Relaxed structures from a DFT study of the reaction Al-O + H2S → Al-SH + H-O of one molecule with one Al-O bond in amorphous Al2O3

They can include metastable forms, forms that only their symmetry keeps from distorting, and reference structures, such as a clean host or a free molecule. Many lattices were held, and may come from another functional. Learned potentials proposed many of the starting structures, and made any amorphous part.

A cell of the film with the gas or its products, at a minimum along the reaction's path (44 Al, 2 H, 66 O and 1 S atoms), relaxed in r2SCAN+rVV10:
113
Lattice="10.3617 -0.0377 0.2703 -0.0327 10.7038 -0.0019 0.276 0.0016 10.5799" pbc="T T T"
O 1.517 3.815 0.041
Al 4.87 2.134 0.523
Al 5.335 5.041 0.479
O 2.3 10.102 0.547
O 5.163 0.344 0.635
O 3.969 3.874 0.698
Al 1.906 7.497 0.807
O 9.791 9.778 0.768
Al 7.881 6.024 0.869
O 9.523 5.319 1.001
Al 4.566 7.994 0.954
O 6.775 4.613 1.521
O 1.998 5.867 1.531
O 4.984 6.403 1.541
O 7.472 0.604 1.679
O 10.108 1.387 1.824
Al 2.276 4.063 1.773
O 0.405 7.712 1.812
Al 0.267 5.88 2.089
O 2.416 2.096 2.201
O 3.008 8.343 2.21
Al 2.726 10.143 2.18
Al 5.952 10.523 2.222
O 5.381 2.406 2.272
O 7.634 7.068 2.282
O 5.53 8.746 2.33
Al 10.171 9.292 2.476
Al 8.572 1.378 2.702
O 0.615 4.164 2.663
Al 0.911 1.458 2.832
O 4.128 0.254 2.947
Al 6.6 3.553 2.889
O 1.148 10.369 2.942
Al 5.954 7.02 2.987
Al 3.868 2.246 3.216
O 8.279 3.061 3.233
O 3.357 4.043 3.343
O 9.036 8.768 3.715
Al 3.179 7.903 3.936
O 9.749 5.972 3.997
Al 8.331 7.18 3.979
O 6.387 10.594 4.018
O 9.043 0.438 4.112
O 4.524 6.781 4.09
Al 9.735 3.739 4.154
O 0.283 2.242 4.309
O 7.03 6.016 4.308
Al 3.477 5.371 4.44
O 5.899 3.798 4.535
O 2.108 6.592 4.512
Al 7.94 9.811 4.702
Al 4.725 10.662 4.657
O 3.288 9.412 4.847
O 4.202 1.735 4.899
Al 0.477 6.314 5.146
O 7.057 8.32 5.192
Al 7.051 4.795 5.493
Al 9.875 0.942 5.72
O 8.713 4.157 5.705
S 7.5 1.842 5.821
Al 4.795 3.133 5.811
O 0.797 10.474 5.89
O 3.801 4.64 6.019
O 0.677 4.829 6.083
H 6.869 0.736 6.223
O 10.062 7.558 6.185
Al 2.445 10.009 6.308
O 5.183 10.14 6.347
O 8.737 10.187 6.458
Al 6.017 8.476 6.623
O 6.186 4.9 7.008
Al 10.394 9.013 7.015
O 2.944 0.823 7.11
H 7.615 2.304 7.085
O 10.334 2.122 7.172
Al 9.557 3.79 7.306
O 4.839 7.363 7.25
O 5.204 2.423 7.387
Al 4.455 5.672 7.433
O 1.934 8.747 7.396
Al 4.804 0.66 7.632
Al 1.567 4.843 7.596
Al 1.517 1.774 7.706
O 2.697 6.089 7.981
O 7.207 8.511 7.982
O 2.325 3.32 8.06
O 8.007 3.361 8.246
Al 8.15 10.118 8.196
Al 6.163 3.692 8.379
O 6.49 0.271 8.463
O 9.703 9.191 8.606
Al 2.628 7.719 8.697
O 10.387 4.589 8.758
O 4.642 4.597 8.93
O 4.077 10.204 8.886
O 1.222 0.935 9.269
Al 7.134 7.494 9.419
O 8.713 0.609 9.457
Al 8.047 2.228 9.645
Al 3.268 3.572 9.633
Al 2.844 0.39 9.79
O 1.22 7.668 9.819
Al 5.615 10.137 9.756
O 3.795 1.881 9.885
O 6.4 2.805 10.013
O 6.813 5.834 9.962
Al 10.041 8.451 10.161
O 8.654 7.403 10.298
O 3.61 7.633 10.26
O 6.044 8.557 10.308
O 9.487 2.658 10.512
Al 10.469 4.092 10.488
Al 10.098 0.813 10.674

A cell of the film after the reaction (44 Al, 2 H, 66 O and 1 S atoms), relaxed in r2SCAN+rVV10:
113
Lattice="10.3617 -0.0377 0.2703 -0.0327 10.7038 -0.0019 0.276 0.0016 10.5799" pbc="T T T"
Al 4.786 2.108 0.549
Al 5.364 5.005 0.49
O 2.285 10.052 0.517
O 5.142 0.325 0.629
O 3.943 3.9 0.648
Al 1.891 7.504 0.795
O 9.763 9.777 0.806
O 9.537 5.308 0.926
Al 7.895 6.009 0.891
Al 4.55 7.953 0.948
O 6.816 4.56 1.49
O 1.994 5.866 1.5
O 5.019 6.371 1.539
O 7.417 0.759 1.695
Al 2.276 4.07 1.732
O 10.096 1.407 1.822
O 0.397 7.709 1.799
Al 0.266 5.86 2.049
O 2.427 2.083 2.142
Al 2.73 10.13 2.147
O 3.037 8.33 2.16
Al 5.949 10.514 2.207
O 5.329 2.436 2.259
O 7.648 7.004 2.338
O 5.543 8.715 2.309
Al 10.151 9.274 2.523
O 0.634 4.133 2.61
Al 8.585 1.42 2.745
Al 0.924 1.45 2.807
O 4.133 0.234 2.914
Al 6.614 3.516 2.877
O 1.161 10.362 2.915
Al 5.975 6.995 3.008
Al 3.837 2.239 3.206
O 8.304 3.099 3.357
O 3.331 4.034 3.354
O 9.038 8.715 3.767
Al 3.254 7.91 3.881
O 9.804 5.952 3.961
O 6.375 10.527 3.981
O 9.062 0.383 4.071
O 4.552 6.742 4.091
Al 8.339 7.112 4.06
Al 9.898 3.775 4.241
O 0.326 2.198 4.307
O 7.109 5.857 4.369
O 2.135 6.686 4.436
O 5.896 3.69 4.527
Al 3.416 5.369 4.464
Al 4.734 10.626 4.636
Al 7.906 9.802 4.708
O 3.295 9.402 4.808
O 4.133 1.673 4.874
Al 0.538 6.309 5.098
O 7.042 8.246 5.157
Al 7.237 4.489 5.413
Al 9.84 0.906 5.696
Al 4.758 3.046 5.748
O 8.972 4.296 5.803
O 1.083 4.796 5.782
O 0.757 10.39 5.846
S 7.584 1.885 5.886
O 3.937 4.632 6.014
O 10.038 7.452 6.221
Al 2.406 9.946 6.26
O 5.186 10.059 6.317
O 8.701 10.124 6.448
Al 6.024 8.421 6.6
O 6.43 4.888 7.038
Al 10.336 8.956 6.986
O 2.933 0.749 7.07
H 7.297 1.423 7.093
O 10.354 2.006 7.181
O 4.902 7.258 7.246
O 5.175 2.368 7.332
Al 9.369 3.494 7.377
Al 1.536 4.748 7.443
O 1.932 8.685 7.369
H 6.965 5.555 7.504
Al 4.334 5.651 7.454
Al 4.806 0.578 7.568
Al 1.54 1.71 7.691
O 2.335 3.268 8.002
O 2.626 6.021 7.981
O 7.201 8.459 7.98
Al 8.135 10.088 8.193
O 7.926 3.26 8.368
Al 6.129 3.504 8.391
O 6.472 0.229 8.45
O 10.352 4.485 8.591
O 9.692 9.166 8.602
Al 2.552 7.663 8.697
O 4.658 4.515 8.824
O 4.065 10.193 8.865
O 1.211 0.896 9.259
O 8.669 0.545 9.514
Al 7.113 7.505 9.457
Al 3.244 3.557 9.584
Al 2.829 0.356 9.773
Al 7.985 2.149 9.772
O 1.176 7.655 9.821
Al 5.582 10.128 9.751
O 3.743 1.866 9.893
O 6.796 5.824 9.93
O 6.326 2.741 10.059
O 3.59 7.583 10.227
Al 10.013 8.462 10.185
O 8.619 7.422 10.348
O 6.005 8.553 10.304
Al 10.458 4.083 10.387
O 9.498 2.634 10.478
O 1.776 3.836 10.553
Al 10.1 0.8 10.685

A cell of the film with the gas or its products, at a minimum along the reaction's path (44 Al, 2 H, 66 O and 1 S atoms), relaxed in r2SCAN+rVV10:
113
Lattice="10.6139 0.2019 -0.0812 0.2051 10.4397 0.0817 -0.0817 0.0798 10.5084" pbc="T T T"
Al 2.703 0.321 -0.016
O 9.241 1.01 0.096
O 2.827 6.06 0.081
O 5.613 1.776 0.196
Al 6.747 8.257 0.248
O 0.522 4.634 0.352
O 5.062 7.774 0.445
Al 4.838 3.309 0.569
O 8.59 5.085 0.732
Al 1.164 6.284 0.739
Al 9.155 7.264 0.704
O 5.59 4.966 0.756
O 6.912 9.958 0.831
Al 0.083 1.606 0.907
Al 4.345 6.275 0.921
O 1.746 2.34 1.01
Al 0.676 8.992 1.116
O 9.546 9.001 1.277
Al 8.567 10.44 1.295
Al 5.168 0.394 1.357
O 3.389 0.412 1.632
Al 7.11 4.917 1.689
O 7.548 7.421 1.68
O 1.751 7.736 1.666
O 9.844 2.971 1.786
O 0.749 0.114 1.865
O 10.304 6.515 1.908
Al 10.226 4.735 2.037
O 4.178 3.147 2.287
O 6.932 3.248 2.389
Al 2.394 2.965 2.567
O 3.978 6.369 2.647
O 8.461 0.863 2.711
Al 2.246 0.12 2.918
Al 8.566 2.695 2.935
O 1.228 4.25 2.918
O 5.699 0.796 3
Al 2.624 7.463 3.11
Al 5.548 2.49 3.286
O 6.683 5.676 3.292
Al 7.329 7.612 3.392
O 9.018 4.505 3.461
O 2.917 9.051 3.635
O 2.189 1.645 3.792
H 10.441 7.365 3.939
Al 5.114 6.307 3.959
O 5.687 7.968 3.969
O 1.864 6.426 4.227
O 7.785 9.198 4.236
Al 8.068 0.512 4.418
O 8.424 2.24 4.645
Al 1.286 4.766 4.65
Al 7.926 5.232 4.615
O 10.511 7.987 4.688
O 8.199 6.917 4.819
O 5.508 2.751 5.038
O 2.808 3.933 4.958
Al 6.13 9.218 5.209
O 0.388 3.154 5.307
O 5.241 5.414 5.413
Al 9.009 8.423 5.429
Al 2.002 2.326 5.476
O 4.684 10.197 5.512
S 1.766 9.47 5.665
O 9.52 10.296 5.708
Al 9.392 3.071 5.824
Al 1.51 7.184 5.835
O 6.854 0.36 5.889
Al 4.292 3.889 5.923
Al 5.222 1.26 6.1
O 0.631 5.574 6.102
O 8.261 4.409 6.158
O 3.36 7.196 6.182
O 3.589 2.163 6.372
Al 3.874 8.879 6.431
O 5.665 8.122 6.626
Al -0.006 0.415 6.825
O 1.456 1.334 6.888
Al 4.897 6.367 7
H 1.56 9.472 7.009
O 8.285 8.574 7.056
O 9.362 1.901 7.176
Al 8.405 10.379 7.293
O 4.221 4.714 7.497
O 0.957 7.401 7.706
Al 3.131 1.062 7.766
Al 7.931 4.875 7.844
Al 0.476 5.669 7.818
O 6.701 6.094 7.762
O 5.01 1.131 7.88
O 3.465 9.579 8.017
Al 7.114 7.787 8.112
O 10.187 10.08 8.171
O 9.528 5.472 8.42
O 7.527 0.749 8.635
O 1.661 4.628 8.552
O 4.196 6.915 8.652
Al 0.569 8.595 8.944
Al 8.881 1.927 9.005
O 8.069 3.554 9.033
Al 3.31 5.285 8.954
O 6.152 9.02 9.008
Al 5.844 0.545 9.3
O 2.412 1.625 9.263
Al 4.393 8.605 9.299
O 10.475 2.833 9.608
Al 1.699 3.265 9.849
O 7.956 7.589 9.77
Al 9.517 4.411 9.914
O 3.476 3.829 10.03
O 10.665 7.666 10.132
O 1.555 9.586 10.143
O 4.477 10.226 10.209

A cell of the film after the reaction (44 Al, 2 H, 66 O and 1 S atoms), relaxed in r2SCAN+rVV10:
113
Lattice="10.6139 0.2019 -0.0812 0.2051 10.4397 0.0817 -0.0817 0.0798 10.5084" pbc="T T T"
Al 2.713 0.348 0.004
O 9.256 0.992 0.103
O 2.823 6.072 0.071
O 5.619 1.773 0.192
Al 6.73 8.252 0.246
O 0.532 4.63 0.344
O 5.048 7.772 0.433
Al 4.843 3.311 0.571
O 8.595 5.065 0.727
Al 1.164 6.286 0.739
Al 9.162 7.282 0.699
O 5.597 4.969 0.753
O 6.913 9.945 0.849
Al 0.096 1.588 0.924
Al 4.341 6.271 0.917
O 1.752 2.33 1.015
Al 0.693 8.984 1.115
O 9.559 9 1.305
Al 8.574 10.432 1.304
Al 5.204 0.41 1.375
O 3.436 0.455 1.633
Al 7.119 4.924 1.685
O 7.546 7.404 1.672
O 1.75 7.722 1.685
O 9.86 2.962 1.793
O 0.798 0.093 1.89
O 10.301 6.508 1.892
Al 10.235 4.729 2.027
O 4.187 3.149 2.292
O 6.941 3.253 2.382
Al 2.401 2.956 2.575
O 3.98 6.33 2.646
O 8.478 0.866 2.712
Al 2.331 0.099 2.934
Al 8.575 2.7 2.934
O 1.24 4.254 2.911
O 5.735 0.813 3.02
Al 2.652 7.451 3.113
Al 5.561 2.51 3.295
O 6.701 5.666 3.301
Al 7.341 7.611 3.386
O 9.037 4.509 3.454
O 3.065 9.021 3.584
O 2.207 1.636 3.804
Al 5.131 6.3 3.945
H 10.466 7.359 4.013
O 5.7 7.96 3.955
O 1.836 6.452 4.237
O 7.778 9.205 4.225
Al 8.038 0.526 4.412
O 8.394 2.255 4.644
Al 1.274 4.775 4.645
Al 7.959 5.237 4.614
H 1.043 9.453 4.561
O 8.216 6.926 4.813
O 10.512 7.988 4.756
O 5.501 2.77 5.044
O 2.789 3.943 4.97
Al 6.115 9.229 5.186
O 0.367 3.149 5.289
O 5.208 5.433 5.412
Al 8.985 8.448 5.443
Al 1.985 2.336 5.487
O 4.665 10.213 5.483
S 1.664 9.566 5.734
O 9.492 10.311 5.698
Al 9.381 3.052 5.832
O 6.831 0.369 5.881
Al 4.279 3.9 5.924
Al 1.501 7.184 5.876
Al 5.205 1.269 6.092
O 0.623 5.567 6.109
O 8.269 4.413 6.16
O 3.327 7.229 6.169
O 3.581 2.165 6.365
Al 3.864 8.894 6.384
O 5.638 8.137 6.603
Al 0.022 0.397 6.853
O 1.431 1.412 6.949
Al 4.882 6.385 6.991
O 8.266 8.601 7.061
O 9.336 1.871 7.179
Al 8.406 10.414 7.283
O 4.215 4.727 7.497
O 0.977 7.388 7.718
Al 3.108 1.081 7.769
Al 7.926 4.883 7.844
Al 0.472 5.661 7.826
O 6.698 6.111 7.755
O 4.992 1.123 7.869
O 3.39 9.59 7.954
Al 7.116 7.8 8.118
O 10.199 10.071 8.182
O 9.522 5.479 8.428
O 7.517 0.747 8.646
O 1.66 4.621 8.552
O 4.172 6.931 8.632
Al 0.615 8.61 8.933
Al 8.88 1.92 9.017
O 8.069 3.552 9.024
Al 3.302 5.291 8.953
O 6.132 9.018 9.001
Al 5.827 0.545 9.287
O 2.427 1.644 9.28
Al 4.363 8.617 9.275
O 10.471 2.827 9.613
O 7.956 7.606 9.772
Al 1.696 3.271 9.857
Al 9.517 4.404 9.91
O 3.478 3.844 10.042
O 0.069 7.492 10.218
O 1.582 9.595 10.155
O 4.459 10.225 10.178

A cell of the film after the gas was taken out (44 Al and 66 O atoms), relaxed in r2SCAN+rVV10:
110
Lattice="10.6139 0.2019 -0.0812 0.2051 10.4397 0.0817 -0.0817 0.0798 10.5084" pbc="T T T"
Al 2.69 0.398 0.023
O 9.269 0.899 0.039
O 2.84 6.024 0.124
O 5.6 1.737 0.242
Al 6.69 8.232 0.242
O 0.578 4.604 0.336
O 4.995 7.797 0.441
Al 4.896 3.339 0.608
O 8.602 5.142 0.718
Al 9.169 7.222 0.691
Al 1.194 6.295 0.768
Al 0.075 1.522 0.876
O 1.829 2.142 0.922
O 5.541 5.053 0.866
O 6.879 9.873 0.97
Al 4.275 6.353 1.053
Al 0.663 8.93 1.12
Al 8.571 10.399 1.287
O 9.508 8.937 1.385
Al 5.255 0.431 1.498
O 3.482 0.207 1.716
O 9.849 2.98 1.671
Al 7.127 5.138 1.722
O 7.472 7.247 1.662
O 1.824 7.757 1.746
O 0.747 0.053 1.899
O 10.361 6.491 1.85
Al 10.316 4.723 1.991
O 4.204 3.104 2.299
O 6.945 3.4 2.362
Al 2.423 2.884 2.51
O 8.492 0.948 2.62
O 3.935 6.446 2.805
Al 8.578 2.772 2.868
O 1.266 4.149 2.897
O 5.89 0.922 3.11
Al 2.445 10.44 3.054
Al 5.615 2.634 3.345
Al 2.482 7.455 3.32
O 9.193 4.507 3.444
Al 7.438 7.648 3.393
O 6.815 5.719 3.487
O 2.213 1.593 3.721
Al 5.178 6.354 4.032
O 5.79 7.995 4.004
O 2.654 9.035 4.032
O 7.823 9.246 4.172
Al 7.845 0.619 4.259
O 1.506 6.405 4.253
O 8.241 2.348 4.568
Al 8.244 5.337 4.63
Al 1.137 4.683 4.667
O 8.63 7.036 4.651
O 2.683 3.917 5.01
O 5.371 2.804 5.084
Al 6.185 9.234 5.288
Al 1.939 2.189 5.396
O 0.328 3.004 5.365
Al 9.157 8.59 5.381
O 4.642 10.197 5.441
O 5.075 5.45 5.459
O 9.44 10.496 5.516
O 0.32 8.414 5.665
O 6.778 0.427 5.827
Al 9.304 2.915 5.85
Al 4.154 3.909 5.976
Al 1.42 7.049 5.958
O 3.191 7.253 6.045
Al 5.125 1.279 6.058
O 8.357 4.453 6.164
O 0.484 5.493 6.175
O 1.56 0.648 6.331
Al 3.826 8.847 6.257
O 3.427 2.158 6.427
Al 0.398 10.046 6.421
O 5.553 8.107 6.59
O 8.186 8.739 6.919
Al 4.935 6.35 7.057
O 9.108 1.856 7.224
Al 8.455 10.611 7.191
O 4.263 4.692 7.57
Al 3.033 0.872 7.665
O 6.772 6.171 7.736
O 4.925 1.038 7.804
Al 7.964 4.888 7.857
Al 0.487 5.581 7.904
O 1.144 7.236 7.877
O 3.312 9.45 7.856
O 10.349 9.938 7.946
Al 7.199 7.876 8.114
O 1.706 4.528 8.537
O 9.53 5.476 8.509
O 4.147 6.898 8.625
O 7.466 0.691 8.667
Al 0.706 8.588 8.935
Al 8.813 1.923 9.012
Al 3.319 5.252 9.01
O 6.099 8.985 9.009
O 2.29 1.549 9.099
O 8.029 3.574 9.081
Al 5.751 0.521 9.245
Al 4.318 8.596 9.239
O 10.45 2.805 9.6
Al 1.71 3.178 9.773
O 7.984 7.673 9.778
Al 9.513 4.37 9.963
O 3.493 3.76 10.068
O 4.375 10.248 10.065
O 1.577 9.606 10.188
O 0.102 7.547 10.276
